Relaxed surfaces of CdLu2Se4 (Imma)

Miller indices refer to the conventional cell with roughly a = 7.9 Å, b = 8.0 Å, c = 11.2 Å. A slab's termination, or an adsorbate's site, needn't be the most stable one. Unless it was free, the lattice is the bulk crystal's, which may come from another functional.

A (001) slab (4 Cd, 8 Lu and 16 Se atoms), relaxed in r2SCAN+rVV10 with the first 14 atoms held:
28
Lattice="8.0383 0 0 0 8.094 0 0 0 23.5499" pbc="T T F"
Se 0 4.12 10.406
Se 4.019 4.12 10.438
Lu 2.01 6.071 10.422
Lu 6.029 6.071 10.422
Se 0 8.021 10.406
Se 4.019 8.021 10.438
Se 1.952 2.024 13.112
Se 6.086 2.024 13.112
Lu 0 0 13.168
Cd 4.019 0 13.168
Lu 0 4.047 13.168
Cd 4.019 4.047 13.168
Se 1.952 6.071 13.224
Se 6.086 6.071 13.224
Se 2.118 2.024 7.169
Se 5.921 2.024 7.169
Se 2.399 6.071 7.402
Se 5.639 6.071 7.402
Lu 4.019 0.22 7.834
Lu 4.019 3.827 7.834
Cd 0 6.071 7.876
Cd 0 2.024 8.735
Se 0 0.128 15.843
Se 4.019 0.096 15.825
Lu 2.038 2.024 15.806
Lu 6 2.024 15.806
Se 0 3.919 15.843
Se 4.019 3.951 15.825
